Relaxed point defects in Pt9Sc10 (I4/m)

Each is one defect in a periodic cell, named by the atoms that it adds and removes. Nearby atoms may have rearranged, and its site needn't be the most stable one. Unless it was free, the lattice is the bulk crystal's, which may come from another functional.

One interstitial He atom (HePt27Sc30), relaxed in r2SCAN with the lattice free:
58
Lattice="0 -10.2548 -0.0001 5.1276 5.1275 9.9898 0.0003 20.5097 19.9797" pbc="T T T"
Pt 0.964 -7.206 3.295
Sc 0.985 -2.069 4.993
Sc 2.008 0.954 4.992
Pt 2.009 -4.188 6.622
Pt 3.065 -1.164 6.635
Pt 1.104 3.034 6.635
Sc 4.111 -3.153 8.323
Sc 0.987 -2.066 8.255
Sc 2.005 0.956 8.255
Sc 3.093 4.08 8.323
Pt 3.994 2.003 9.942
Pt 2.033 6.2 9.943
Pt 3.089 -1.031 9.956
Pt 0.97 3.058 9.955
Sc 5.114 -0.046 11.624
Sc 2.036 0.974 11.628
Sc 3.089 4.082 11.585
Sc 4.114 7.105 11.585
Sc 1.006 8.159 11.628
Pt 4.136 1.987 13.284
Pt 1.118 3.033 13.284
Pt 5.111 5.081 13.283
Pt 2.019 6.061 13.285
Pt 3.066 9.077 13.284
Sc 1.005 8.159 14.94
Sc 5.113 10.209 14.944
Sc 2.036 11.229 14.94
Sc 3.089 4.082 14.983
Sc 4.113 7.105 14.982
Pt 2.033 6.2 16.625
Pt 3.089 9.224 16.612
Pt 3.994 12.257 16.626
Pt 0.97 13.313 16.612
Sc 4.111 7.102 18.245
Sc 3.093 14.335 18.245
Sc 0.987 8.189 18.313
Sc 5.113 10.209 18.279
Sc 2.005 11.211 18.313
Pt 3.065 9.09 19.932
Pt 4.128 12.233 19.947
Pt 1.104 13.289 19.932
Pt 5.113 15.337 19.922
Pt 2.01 16.322 19.946
Sc 5.113 10.209 21.614
Sc 2.009 11.209 21.575
Sc 3.064 14.317 21.618
Sc 4.093 17.387 21.618
Sc 0.985 18.44 21.575
Pt 3.98 12.256 23.273
He 5.114 15.335 23.278
Pt 2.032 16.47 23.274
Pt 3.079 19.487 23.274
Sc 3.064 14.317 24.93
Sc 4.093 17.387 24.929
Sc 5.113 20.464 24.934
Pt 5.113 15.337 26.626
Pt 4.127 22.488 26.601
Sc 5.113 20.464 28.268
